Relaxed point defects in Lu3AlO6 (R-3)

Each is one defect in a periodic cell, named by the atoms that it adds and removes. Nearby atoms may have rearranged, and its site needn't be the most stable one. Unless it was free, the lattice is the bulk crystal's, which may come from another functional.

Al in place of one O atom (Al9Lu24O47, charge +3), relaxed in r2SCAN:
80
Lattice="0 0 -10.4285 -9.06 5.2308 -3.4762 9.06 5.2308 -3.4762" pbc="T T T"
O 0.537 9.148 -15.812
Lu -1.606 8.474 -15.367
O 5.234 6.275 -14.571
O 2.962 8.073 -14.624
O -0.931 9.253 -13.319
O 3.844 4.174 -13.135
O 0.564 3.799 -12.767
O -1.487 5.481 -12.78
O 0.957 6.463 -12.805
Lu -3.618 5.808 -12.636
Lu 2.298 8.177 -12.578
Lu 5.342 5.747 -12.471
O 7.625 5.439 -12.363
Lu -6.52 4.861 -11.896
Al -0.002 10.449 -11.87
Lu -1.419 3.504 -11.829
Lu 2.205 4.918 -11.757
Lu -0.796 7.336 -11.773
O -5.397 6.667 -11.635
O 3.566 6.665 -11.595
O -2.944 7.676 -11.607
O -0.593 1.475 -11.293
O -3.529 3.996 -11.216
O 2.787 2.809 -11.101
O 5.496 3.88 -11.141
O 0.666 8.948 -11.115
Al 0.002 0.006 -10.258
O -7.514 5.049 -9.85
O -1.034 4.109 -9.818
O 1.667 5.07 -9.657
O -0.61 6.88 -9.69
O 5.1 6.429 -9.32
O -3.998 6.48 -9.289
O 2.98 8.093 -9.288
Lu -3.211 4.473 -9.151
Lu 5.92 4.414 -9.097
Lu 2.289 2.986 -8.998
Lu 0.841 8.401 -8.986
O 0.902 1.148 -8.894
Al 0.002 5.338 -8.701
Lu -0.941 2.4 -8.533
Lu -5.963 6.134 -8.309
Lu 3.132 6.116 -8.283
Lu -2.313 7.533 -8.342
O -3.049 2.486 -8.166
O -5.161 4.106 -8.133
O 3.971 4.07 -8.123
O -0.958 9.265 -7.861
O 0.562 3.764 -7.694
O -1.689 5.466 -7.744
O 7.41 5.453 -7.651
O 1.01 6.652 -7.617
Al -0.007 0.066 -7.434
Al -4.56 2.651 -6.978
Al 4.552 2.655 -6.978
O -2.998 7.579 -6.314
O -5.652 6.535 -6.224
O 3.53 6.507 -6.183
O 2.981 2.86 -5.856
O -3.609 3.807 -5.819
O 5.493 3.865 -5.814
Lu -2.254 5.484 -5.684
Lu 0.824 3.158 -5.645
Lu 6.835 5.557 -5.504
Lu 1.415 7.014 -5.52
Al 4.585 7.809 -5.215
Lu -5.363 4.735 -4.871
Lu -2.359 2.29 -4.795
Lu 3.699 4.713 -4.808
O -0.972 3.964 -4.659
O 1.505 5.007 -4.659
O -0.613 6.594 -4.687
O -7.541 5.033 -4.396
O -3.878 6.31 -4.271
O 0.956 1.36 -4.194
Al -0.004 5.215 -3.507
O -5.052 4.111 -2.845
O -2.835 2.347 -2.724
Lu 1.36 1.79 -2.041
Al 4.442 2.605 -1.75

Al in place of one O atom (Al9Lu24O47, charge +5), loosely relaxed in r2SCAN:
80
Lattice="0 0 -10.4285 -9.06 5.2308 -3.4762 9.06 5.2308 -3.4762" pbc="T T T"
Al -0.001 10.406 -17.294
O 0.586 9.064 -16.155
Al -4.533 7.817 -15.594
Lu -1.385 8.639 -15.22
O -3.864 6.284 -14.597
O 2.984 8.107 -14.625
O 5.283 6.365 -14.525
Al 0.104 5.41 -13.92
O -0.979 9.12 -13.156
O -5.042 4.195 -13.077
O 3.889 4.201 -13.07
O 0.67 3.885 -12.784
O 7.481 5.44 -12.768
O -1.488 5.628 -12.827
O 0.982 6.522 -12.751
Lu -1.409 3.532 -12.643
Lu 2.286 8.238 -12.584
Lu -3.654 5.865 -12.516
Lu 5.279 5.595 -12.213
Lu -6.78 4.944 -11.746
Lu 2.194 4.962 -11.695
Lu -0.793 7.379 -11.698
O 3.56 6.735 -11.56
O -5.455 6.669 -11.549
O -2.971 7.658 -11.463
O -0.937 1.712 -11.373
O 2.872 2.875 -11.087
O 5.565 3.816 -11.069
O 0.691 8.965 -11.108
O -2.94 3.78 -11.033
Al -2.446 2.114 -10.455
Al 4.322 7.928 -10.351
O -7.398 5.084 -9.683
O 1.625 5.053 -9.607
O 5.134 6.392 -9.551
O -0.598 6.767 -9.613
O 0.958 1.224 -9.285
O -3.998 6.481 -9.226
O 3.009 8.104 -9.138
Lu 2.316 2.973 -9.032
Lu 5.953 4.326 -9.033
Lu -3.198 4.549 -8.951
Lu 0.849 8.423 -9.04
O -2.672 2.444 -8.722
Al -9.036 5.222 -8.634
Al 0.137 5.425 -8.472
Lu 3.175 6.077 -8.267
Lu -2.294 7.566 -8.271
Lu -5.992 6.134 -8.248
Lu -0.664 1.914 -8.107
O -5.095 4.067 -8.091
O 3.974 4.07 -8.066
O -0.942 9.338 -8.112
O 0.505 3.704 -7.722
O -1.616 5.392 -7.726
O 7.389 5.431 -7.713
O 1.103 6.654 -7.592
Al 4.505 2.654 -6.898
O 3.525 6.447 -6.169
O -2.874 7.596 -6.211
O -0.626 1.529 -6.122
O -5.585 6.538 -6.147
O -3.588 3.824 -5.928
O 2.962 2.879 -5.757
O 5.446 3.849 -5.732
Lu 6.806 5.465 -5.719
Lu -2.239 5.559 -5.587
Lu 0.82 3.166 -5.502
Lu 1.454 7.062 -5.546
Al 4.453 7.785 -5.349
Lu -2.371 2.227 -4.972
Lu 3.686 4.703 -4.727
Lu -5.363 4.764 -4.749
O -0.542 6.638 -4.714
O -7.585 5.098 -4.57
O 1.517 5.053 -4.632
O -1.038 3.954 -4.446
O 0.978 1.384 -4.106
O -3.047 2.278 -2.921
Lu 1.432 1.837 -2.021

Al in place of one O atom (Al9Lu24O47, charge -1), loosely relaxed in r2SCAN:
80
Lattice="0 0 -10.4285 -9.06 5.2308 -3.4762 9.06 5.2308 -3.4762" pbc="T T T"
O 0.581 9.04 -16.426
Al -4.484 7.863 -15.612
Lu -1.385 8.782 -15.374
O 2.776 8.121 -14.651
O 5.011 6.387 -14.543
O -5.237 4.208 -13.18
O 7.423 5.437 -13.236
O -0.987 9.028 -13.197
O 3.868 4.188 -13.15
O -1.535 5.485 -12.805
O 0.97 6.491 -12.767
O 0.604 3.88 -12.699
Lu -3.746 5.776 -12.541
Lu 5.373 5.753 -12.478
Lu 2.354 8.243 -12.531
Al -4.618 2.676 -12.144
Lu -1.433 3.499 -11.897
Lu -0.834 7.329 -11.799
Lu -6.972 5.013 -11.729
Lu 2.251 4.975 -11.742
O -5.505 6.683 -11.602
O -3 7.657 -11.55
O 3.596 6.675 -11.537
O 5.57 3.911 -11.174
O -3.546 3.987 -11.183
O 2.986 2.953 -11.063
O 0.678 8.926 -11.058
O -1.037 3.98 -9.836
O 1.019 1.303 -9.715
O 1.651 5.033 -9.665
O -0.629 6.745 -9.721
O -6.996 5.03 -9.602
O -3.956 6.452 -9.294
O 5.071 6.426 -9.235
O 3.035 8.034 -9.227
Lu -3.138 4.41 -9.112
Lu 5.966 4.414 -9.119
Lu 2.281 2.974 -9.037
Lu 0.876 8.241 -9.019
Lu -0.863 2.061 -8.692
Al -0.037 5.209 -8.702
Lu -2.283 7.522 -8.352
Lu 3.14 6.058 -8.262
O -0.914 9.215 -8.279
O -3.026 2.461 -8.2
Lu -5.839 6.134 -8.211
O 3.977 4.063 -8.092
O -5.05 4.086 -7.973
O 0.513 3.596 -7.719
O -1.685 5.442 -7.702
O 0.991 6.477 -7.641
O 7.348 5.396 -7.426
Al 0.034 10.423 -7.167
Al -4.493 2.634 -6.925
Al 4.517 2.653 -6.943
Al -0.558 0.389 -6.693
O -2.847 7.64 -6.266
O 3.474 6.531 -6.201
O -5.495 6.568 -6.112
O 2.976 2.85 -5.804
O -3.548 3.805 -5.749
O 5.411 3.841 -5.712
Lu 0.807 3.037 -5.634
Lu -2.222 5.561 -5.592
Lu 1.38 7.031 -5.591
Lu 6.694 5.596 -5.352
Lu -2.348 2.245 -4.766
Lu -5.353 4.707 -4.836
Lu 3.626 4.736 -4.785
O -7.535 4.98 -4.821
O 1.464 4.985 -4.675
O -0.951 3.958 -4.61
O -0.581 6.683 -4.648
Al 0.049 0.119 -4.388
O -3.838 6.296 -4.193
O 1.141 1.444 -3.952
Al 0.02 5.247 -3.488
O -2.965 2.394 -2.714
Lu 1.502 1.884 -1.869
O -0.584 1.477 -1.325

Al in place of one O atom (Al9Lu24O47, charge -3), loosely relaxed in r2SCAN:
80
Lattice="0 0 -10.4285 -9.06 5.2308 -3.4762 9.06 5.2308 -3.4762" pbc="T T T"
O 0.572 9.061 -16.406
Lu -1.374 8.805 -15.285
O 2.768 8.104 -14.668
O -3.847 6.305 -14.605
O 4.99 6.4 -14.542
O -5.236 4.212 -13.173
O 3.87 4.185 -13.181
O 7.412 5.469 -13.248
O -1.333 8.455 -13.242
O -1.547 5.429 -12.831
O 0.982 6.459 -12.789
O 0.608 3.868 -12.707
Lu -3.75 5.786 -12.53
Lu 5.395 5.765 -12.476
Lu 2.357 8.244 -12.537
Al 4.578 2.65 -12.131
Al -4.62 2.677 -12.148
Lu -1.439 3.483 -11.9
Lu 2.278 4.971 -11.784
Lu -7.011 5.048 -11.702
Lu -0.83 7.183 -11.745
O -5.513 6.699 -11.622
O 3.6 6.69 -11.555
O -3.022 7.578 -11.413
O -3.55 3.994 -11.172
O 5.503 3.966 -11.186
O 2.967 2.951 -11.086
O 0.67 8.864 -11.103
O -1.039 4.077 -9.855
O 1.005 1.332 -9.705
O 1.691 5.097 -9.726
O -6.782 5.013 -9.639
O -0.637 6.779 -9.624
O 5.095 6.414 -9.269
O -3.972 6.465 -9.216
O 3.049 8.041 -9.219
Lu 2.295 3 -9.053
Lu 6.044 4.343 -9.101
Lu -3.154 4.444 -9.099
Lu 0.885 8.277 -9.034
Lu -0.859 2.155 -8.702
Al -0.012 5.266 -8.702
Lu 3.172 6.056 -8.288
Lu -2.288 7.544 -8.309
O -0.902 9.228 -8.261
O -3.038 2.483 -8.233
Lu -5.862 6.156 -8.181
O 3.995 4.056 -8.08
O -5.045 4.095 -7.92
O 0.613 3.765 -7.791
O -1.692 5.45 -7.674
O 1.036 6.531 -7.664
O 7.309 5.34 -7.358
Al 0.023 10.437 -7.14
Al -4.48 2.638 -6.919
Al 4.509 2.64 -6.912
Al -0.549 0.649 -6.678
O 3.492 6.536 -6.224
O -2.857 7.647 -6.234
O -5.492 6.569 -6.086
O 2.966 2.849 -5.805
Lu 0.758 3.05 -5.747
O -3.54 3.795 -5.721
O 5.402 3.843 -5.667
Lu -2.22 5.561 -5.575
Lu 1.386 7.048 -5.609
Lu 6.69 5.6 -5.322
Lu -2.296 2.206 -4.814
Lu -5.341 4.709 -4.824
Lu 3.613 4.744 -4.802
O -7.524 4.985 -4.787
O 1.482 5.003 -4.689
O -0.548 6.637 -4.727
O -0.935 3.962 -4.6
Al -0.019 0.053 -4.487
O 1.116 1.361 -3.957
Al 0.031 5.23 -3.527
O -2.955 2.396 -2.712
Lu 1.487 1.872 -1.904
O -0.577 1.48 -1.327

Al in place of one O atom (Al9Lu24O47, charge +2, atomic moments summing to 0.6 μB), loosely relaxed in r2SCAN:
80
Lattice="0 0 -10.4285 -9.06 5.2308 -3.4762 9.06 5.2308 -3.4762" pbc="T T T"
O 0.538 9.151 -15.807
Lu -1.608 8.487 -15.402
O 2.969 8.06 -14.65
Al -0.013 5.234 -13.888
O -0.936 9.186 -13.342
O 3.846 4.166 -13.153
O 0.959 6.478 -12.792
O 0.579 3.806 -12.726
O -1.469 5.492 -12.699
Lu -3.598 5.8 -12.633
Lu 2.306 8.186 -12.596
Lu 5.349 5.755 -12.499
O 7.618 5.464 -12.361
Lu -6.509 4.861 -11.94
Lu -1.399 3.479 -11.778
Lu 2.217 4.917 -11.76
Lu -0.796 7.368 -11.778
O -5.391 6.665 -11.658
O 3.559 6.659 -11.606
O -2.949 7.684 -11.614
O 5.494 3.883 -11.168
O -3.525 3.992 -11.212
O 2.802 2.807 -11.108
O 0.657 8.99 -11.124
Al -9.016 5.247 -10.913
Al -0.015 0.058 -10.257
O -7.424 5.002 -9.89
O -1.02 4.028 -9.75
O 1.663 5.078 -9.676
O -0.611 6.879 -9.693
O 5.087 6.431 -9.329
O -3.996 6.47 -9.305
O 2.966 8.094 -9.293
Lu -3.199 4.454 -9.151
Lu 5.915 4.415 -9.121
Lu 2.263 2.978 -9.002
Lu 0.832 8.415 -8.987
O 0.899 1.158 -8.92
Al 0.01 5.322 -8.706
Lu -5.974 6.134 -8.342
Lu 3.123 6.111 -8.292
Lu -2.318 7.527 -8.348
Lu -0.976 2.432 -8.209
O -3.115 2.478 -8.188
O -5.168 4.108 -8.129
O 3.969 4.067 -8.142
O -0.97 9.257 -7.839
O 0.653 3.818 -7.661
O -1.68 5.464 -7.748
O 7.384 5.455 -7.68
O 1.008 6.669 -7.623
Al -4.58 2.651 -6.987
Al 4.544 2.653 -6.992
O -3.003 7.556 -6.323
O -5.645 6.529 -6.24
O 3.527 6.493 -6.198
O 2.969 2.858 -5.867
O -3.632 3.819 -5.826
O 5.487 3.852 -5.821
Lu -2.234 5.463 -5.683
Lu 0.76 3.182 -5.594
Lu 6.831 5.556 -5.534
Lu 1.412 7.009 -5.521
Al 4.596 7.801 -5.23
Al -0.028 0.03 -4.949
Lu -5.363 4.743 -4.88
Lu -2.361 2.323 -4.823
Lu 3.686 4.699 -4.824
O -0.617 6.607 -4.679
O 1.502 5.025 -4.628
O -0.995 4.015 -4.507
O -7.534 5.028 -4.383
O -3.869 6.305 -4.271
O 0.957 1.369 -4.196
O 5.227 6.262 -4.163
O -5.025 4.099 -2.862
O -2.823 2.349 -2.709
Lu 1.368 1.79 -2.053
Al 4.445 2.598 -1.762
O -0.577 1.428 -0.984

Al in place of one O atom (Al9Lu24O47, charge +4, atomic moments summing to 0.4 μB), relaxed in r2SCAN:
80
Lattice="0 0 -10.4285 -9.06 5.2308 -3.4762 9.06 5.2308 -3.4762" pbc="T T T"
Al 0.009 10.454 -17.228
O 0.546 9.122 -15.819
Lu -1.647 8.448 -15.369
O 5.253 6.273 -14.558
O 2.965 8.082 -14.609
Al 0.036 10.41 -14.501
O -0.928 9.357 -13.323
O 3.839 4.18 -13.122
O 0.557 3.796 -12.776
O -1.488 5.481 -12.784
O 0.956 6.46 -12.8
Lu -3.612 5.824 -12.65
Lu 2.308 8.16 -12.564
Lu 5.341 5.744 -12.457
O 7.641 5.417 -12.325
Lu -6.475 4.854 -11.896
Al 0.027 10.391 -11.871
Lu -1.426 3.515 -11.834
Lu 2.199 4.912 -11.746
Lu -0.794 7.312 -11.749
O -5.388 6.667 -11.628
O 3.571 6.663 -11.587
O -2.931 7.686 -11.613
O -0.598 1.492 -11.237
O -3.539 4.009 -11.218
O 2.767 2.796 -11.1
O 5.486 3.873 -11.128
O 0.674 8.917 -11.107
O -7.584 5.083 -9.852
O -1.04 4.122 -9.832
O -0.606 6.873 -9.681
O 1.661 5.054 -9.638
O 5.107 6.438 -9.314
O -3.997 6.49 -9.289
O 2.98 8.091 -9.285
Lu 5.915 4.427 -9.089
Lu -3.217 4.48 -9.15
Lu 2.294 2.978 -8.993
Lu 0.848 8.384 -8.971
O 0.904 1.116 -8.857
Al -0.002 5.333 -8.691
Lu -0.936 2.395 -8.626
Lu -5.959 6.146 -8.317
Lu 3.134 6.116 -8.276
Lu -2.313 7.535 -8.347
O -3.024 2.485 -8.154
O -5.164 4.111 -8.139
O 3.969 4.069 -8.127
O -0.959 9.269 -7.861
O 0.527 3.712 -7.69
O -1.689 5.469 -7.749
O 7.441 5.505 -7.687
O 1.009 6.633 -7.605
Al -4.556 2.654 -6.973
Al 4.561 2.664 -6.981
O -3.012 7.584 -6.325
O -5.675 6.546 -6.237
O 3.534 6.51 -6.171
O 2.992 2.877 -5.855
O -3.618 3.819 -5.822
O 5.509 3.879 -5.83
Lu -2.256 5.482 -5.698
Lu 0.853 3.207 -5.626
Lu 6.844 5.557 -5.505
Lu 1.419 7.011 -5.515
Al 4.586 7.808 -5.2
Lu -5.371 4.746 -4.881
Lu 3.721 4.719 -4.799
Lu -2.403 2.324 -4.748
O -0.975 3.958 -4.672
O -0.618 6.595 -4.677
O 1.514 5.012 -4.648
O -7.548 5.038 -4.403
O -3.882 6.319 -4.286
O 0.928 1.368 -4.248
Al -0.007 5.221 -3.501
O -5.046 4.113 -2.858
O -2.844 2.349 -2.703
Lu 1.348 1.792 -2.055
Al 4.422 2.606 -1.75

Al in place of one O atom (Al9Lu24O47, charge -2, atomic moments summing to 0.5 μB), loosely relaxed in r2SCAN:
80
Lattice="0 0 -10.4285 -9.06 5.2308 -3.4762 9.06 5.2308 -3.4762" pbc="T T T"
O 0.571 9.05 -16.426
Al -4.483 7.864 -15.618
Lu -1.386 8.797 -15.366
O 2.764 8.116 -14.663
O 4.987 6.395 -14.536
O 7.405 5.456 -13.274
O -5.238 4.207 -13.176
O 3.874 4.187 -13.163
O -1.038 8.884 -13.213
O -1.537 5.468 -12.803
O 0.974 6.482 -12.775
O 0.606 3.879 -12.697
Lu -3.747 5.769 -12.535
Lu 5.392 5.761 -12.47
Lu 2.351 8.25 -12.536
Al -4.621 2.672 -12.146
Lu -1.429 3.485 -11.886
Lu 2.265 4.979 -11.765
Lu -0.833 7.293 -11.791
Lu -6.993 5.027 -11.727
O -5.508 6.691 -11.621
O 3.598 6.686 -11.547
O -3.005 7.636 -11.527
O 5.548 3.911 -11.18
O -3.548 3.983 -11.174
O 2.978 2.95 -11.08
O 0.685 8.914 -11.061
O -1.032 3.992 -9.827
O 0.993 1.325 -9.69
O 1.676 5.069 -9.701
O -0.628 6.753 -9.697
O -6.911 5.029 -9.629
O -3.955 6.45 -9.287
O 5.072 6.42 -9.246
O 3.041 8.041 -9.221
Lu 2.287 2.99 -9.054
Lu -3.135 4.413 -9.105
Lu 5.992 4.396 -9.123
Lu 0.88 8.259 -9.014
Al -0.019 5.227 -8.711
Lu -0.854 2.093 -8.589
Lu 3.147 6.058 -8.27
Lu -2.282 7.527 -8.344
O -0.909 9.216 -8.273
O -3.029 2.468 -8.185
Lu -5.844 6.142 -8.211
O 3.985 4.062 -8.091
O -5.047 4.091 -7.957
O 0.593 3.698 -7.754
O -1.683 5.444 -7.694
O 1.005 6.503 -7.651
O 7.313 5.364 -7.375
Al -4.492 2.637 -6.92
Al 4.512 2.649 -6.941
Al -0.582 0.395 -6.659
O -2.857 7.633 -6.264
O 3.475 6.53 -6.208
O -5.491 6.564 -6.11
O 2.967 2.844 -5.813
Lu 0.771 3.027 -5.691
O -3.547 3.798 -5.733
O 5.403 3.835 -5.696
Lu -2.219 5.554 -5.588
Lu 1.375 7.036 -5.595
Lu 6.683 5.597 -5.318
Lu -2.322 2.217 -4.792
Lu -5.348 4.709 -4.83
Lu 3.613 4.733 -4.794
O -7.527 4.991 -4.797
O 1.463 4.991 -4.683
O -0.581 6.671 -4.669
O -0.945 3.96 -4.592
Al 0.005 0.101 -4.384
O -3.838 6.295 -4.187
O 1.131 1.423 -3.965
Al -9.039 5.219 -3.681
Al 0.022 5.237 -3.5
O -2.962 2.394 -2.712
Lu 1.501 1.883 -1.894
O -0.569 1.468 -1.362

Al in place of one O atom (Al9Lu24O47, charge -4, atomic moments summing to 0.5 μB), loosely relaxed in r2SCAN:
80
Lattice="0 0 -10.4285 -9.06 5.2308 -3.4762 9.06 5.2308 -3.4762" pbc="T T T"
Lu -1.312 8.82 -15.266
O 2.817 8.09 -14.689
O -3.841 6.306 -14.602
O 5.006 6.4 -14.553
O -5.218 4.206 -13.198
O 3.866 4.192 -13.178
O 7.422 5.475 -13.242
O -1.414 8.415 -13.226
O -1.547 5.428 -12.808
O 0.968 6.454 -12.776
O 0.61 3.873 -12.683
Lu 2.314 8.281 -12.584
Lu -3.757 5.784 -12.527
Lu 5.399 5.767 -12.483
Al -4.609 2.681 -12.17
Al 4.591 2.658 -12.121
Lu -1.444 3.477 -11.897
Lu 2.279 4.985 -11.77
Lu -7.056 5.027 -11.721
Lu -0.832 7.188 -11.729
O -5.502 6.701 -11.63
O 3.583 6.712 -11.582
O -3.025 7.57 -11.383
O -3.542 3.991 -11.173
O 5.514 3.981 -11.2
O 2.981 2.967 -11.062
O 0.669 8.858 -11.065
O 0.982 1.346 -9.758
O -1.05 4.058 -9.84
O -6.646 5.044 -9.674
O 1.68 5.094 -9.719
O -0.638 6.775 -9.608
O 5.078 6.406 -9.292
O -3.967 6.467 -9.197
O 3.042 8.032 -9.202
Lu 6.02 4.334 -9.107
Lu -3.169 4.435 -9.091
Lu 2.269 2.976 -9.024
Lu 0.883 8.271 -8.985
Al -0.022 5.263 -8.692
Lu -0.858 2.148 -8.627
Lu 3.164 6.045 -8.283
Lu -2.294 7.552 -8.302
O -0.929 9.252 -8.313
O -3.047 2.476 -8.212
Lu -5.858 6.175 -8.166
O 3.985 4.052 -8.075
O -5.055 4.106 -7.891
O 0.605 3.786 -7.775
O -1.703 5.451 -7.674
O 1.034 6.514 -7.646
O 7.293 5.348 -7.388
Al 0.003 10.457 -7.182
Al -4.507 2.636 -6.923
Al 4.501 2.633 -6.909
Al -0.422 0.55 -6.678
O 3.497 6.524 -6.228
O -2.852 7.644 -6.234
O -5.489 6.59 -6.068
O 0.586 9.035 -6.124
O 2.974 2.858 -5.796
Lu 0.751 3.045 -5.747
O -3.544 3.792 -5.72
O 5.394 3.846 -5.666
Lu -2.217 5.563 -5.57
Lu 1.388 7.065 -5.585
Lu 6.671 5.611 -5.358
Lu -2.273 2.194 -4.88
Lu -5.339 4.713 -4.838
Lu 3.606 4.75 -4.799
O -7.521 5.003 -4.832
O 1.484 5.008 -4.668
O -0.549 6.627 -4.72
O -0.936 3.965 -4.572
Al -0.015 0.047 -4.442
O 1.116 1.366 -3.934
Al 0.027 5.229 -3.513
O -2.952 2.404 -2.74
Lu 1.495 1.888 -1.876
O -0.589 1.47 -1.375

One Al vacancy (Al17Lu54O108, charge -3), relaxed in r2SCAN:
179
Lattice="4.53 -7.8462 10.4285 -9.06 0 10.4285 -4.53 -7.8462 -10.4285" pbc="T T T"
Al -4.53 -7.846 -10.415
O -3.703 -9.716 -4.119
O -6.562 -7.628 -4.119
O -3.324 -6.193 -4.118
O -1.479 -10.263 -2.241
O -8.148 -9.28 -2.241
O -3.963 -3.995 -2.24
Lu -3.682 -9.983 -2.092
Lu -6.804 -7.513 -2.093
Lu -3.104 -6.043 -2.092
Lu -1.404 -12.244 -1.353
Lu -6.822 -10.795 -1.358
Lu -9.902 -8.355 -1.352
Lu -0.83 -8.357 -1.358
Lu -5.938 -4.387 -1.358
Lu -2.285 -2.94 -1.352
O -0.568 -14.269 -1.159
O -12.073 -8.066 -1.159
O -0.949 -1.204 -1.159
O -5.483 -9.061 -1.14
O -3.001 -8.064 -1.14
O -5.106 -6.414 -1.14
O -3.513 -11.787 -0.702
O -8.452 -6.756 -0.703
O -1.625 -4.995 -0.703
Al -4.53 -7.846 -0.013
O -1.017 -11.751 0.705
O -7.395 -10.679 0.737
O -9.668 -8.936 0.705
O -0.644 -8.911 0.737
O -5.551 -3.948 0.737
O -2.905 -2.851 0.705
O -3.961 -9.27 1.159
O -6.048 -7.627 1.159
O -3.582 -6.641 1.158
Lu -3.127 -11.295 1.357
Lu -8.218 -7.337 1.357
Lu -2.245 -4.907 1.357
Al -9.064 -10.475 1.732
Al 0.014 -10.458 1.731
Al -4.54 -2.605 1.731
Lu -0.846 -13.554 2.095
Lu -5.942 -9.616 2.121
Lu -11.315 -8.183 2.095
Lu -2.291 -8.184 2.121
Lu -5.357 -5.739 2.121
Lu -1.429 -1.802 2.095
O -3.05 -13.277 2.242
O -9.974 -6.412 2.242
O -0.566 -3.849 2.241
O -5.12 -11.639 2.324
O -0.95 -6.461 2.324
O -7.52 -5.439 2.324
O 0.69 -11.967 2.687
O -10.709 -10.307 2.687
O -3.572 -1.265 2.687
O -8.418 -12.015 2.761
O -1.651 -10.252 2.762
O -8.053 -9.137 2.762
O 1.024 -9.129 2.761
O -3.886 -4.151 2.762
O -6.196 -2.395 2.76
Al -4.529 -13.078 3.458
Al -9.062 -5.231 3.458
Al 0 -5.229 3.458
O -0.825 -13.821 4.121
O -11.558 -8.067 4.121
O -1.208 -1.651 4.12
O -5.553 -9.169 4.201
O -2.873 -8.07 4.201
O -5.165 -6.299 4.201
O -3.985 -14.505 4.548
O -10.569 -4.988 4.548
O 0.965 -4.045 4.548
O -6.062 -12.859 4.622
O -3.594 -11.864 4.609
O 0.577 -6.667 4.622
O -8.478 -6.648 4.609
O -1.518 -5.027 4.609
O -8.105 -4.013 4.622
Lu -8.229 -12.566 4.845
Lu 0.776 -12.585 4.831
Lu -2.227 -10.167 4.846
Lu -11.287 -10.071 4.832
Lu -7.691 -8.68 4.846
Lu 1.407 -8.689 4.845
Lu -3.672 -4.692 4.846
Lu -6.769 -2.283 4.845
Lu -3.079 -0.882 4.831
Al -4.53 -7.846 5.208
Lu -5.9 -14.858 5.585
Lu -2.301 -13.47 5.599
Lu -5.362 -10.974 5.579
Lu -10.514 -6.965 5.599
Lu -1.406 -7.003 5.579
Lu -6.823 -5.562 5.58
Lu 2.228 -5.527 5.585
Lu -9.917 -3.154 5.585
Lu -0.775 -3.105 5.599
O -9.995 -11.676 5.819
O -7.528 -10.682 5.805
O 1.519 -10.663 5.819
O -0.575 -9.025 5.805
O -5.487 -3.832 5.806
O -5.115 -1.199 5.819
O -0.964 -11.647 5.883
O -9.605 -9.034 5.883
O -3.022 -2.857 5.883
O -3.882 -9.39 6.224
O -6.191 -7.636 6.225
O -3.518 -6.514 6.225
Al -9.061 -10.463 6.971
Al 0.001 -10.462 6.971
Al -4.531 -2.614 6.971
O -5.537 -14.403 7.667
O -2.881 -13.235 7.741
O -5.172 -11.525 7.665
O -10.02 -6.58 7.741
O -1.023 -6.562 7.665
O -7.395 -5.45 7.666
O 1.652 -5.439 7.668
O -9.705 -3.695 7.668
O -0.688 -3.724 7.742
O -8.471 -11.9 8.105
O -1.527 -10.223 8.129
O -8.09 -9.259 8.128
O 0.951 -9.232 8.105
O -3.974 -4.057 8.129
O -6.07 -2.407 8.106
Lu -7.648 -13.922 8.306
Lu -3.691 -9.953 8.306
Lu -6.774 -7.52 8.306
Lu 2.291 -7.508 8.306
Lu -3.125 -6.066 8.306
Lu -8.233 -2.108 8.306
Al -4.525 -13.064 8.696
Al -9.051 -5.241 8.697
Al -0.013 -5.233 8.697
Lu -6.809 -10.789 9.061
Lu -0.842 -8.348 9.062
Lu -5.939 -4.401 9.062
O -5.467 -9.054 9.27
O -3.016 -8.054 9.27
O -5.107 -6.431 9.27
O -6.194 -12.859 9.689
O -3.539 -11.712 9.728
O -8.374 -6.772 9.728
O 0.643 -6.781 9.69
O -1.678 -5.055 9.728
O -8.04 -3.899 9.69
Al -4.53 -7.846 10.428
O -7.383 -10.637 11.127
O -0.687 -8.921 11.128
O -5.521 -3.98 11.128
O -8.107 -14.478 11.569
O -3.953 -9.262 11.585
O -6.045 -7.638 11.585
O 3.002 -7.628 11.569
O -3.592 -6.639 11.585
O -8.485 -1.432 11.569
Lu -6.768 -12.744 11.783
Lu -3.121 -11.293 11.793
Lu -8.22 -7.343 11.793
Lu 0.831 -7.335 11.783
Lu -2.249 -4.902 11.793
Lu -7.653 -3.459 11.783
Lu -5.933 -9.626 12.549
Lu -2.287 -8.172 12.549
Lu -5.369 -5.741 12.55
O -5.087 -11.636 12.726
O -0.969 -6.434 12.727
O -7.534 -5.469 12.727
O -5.541 -9.179 14.631
O -2.87 -8.056 14.631
O -5.179 -6.304 14.631
Al -4.53 -7.846 15.648
O -3.895 -9.393 16.655
O -6.187 -7.623 16.655
O -3.508 -6.523 16.655
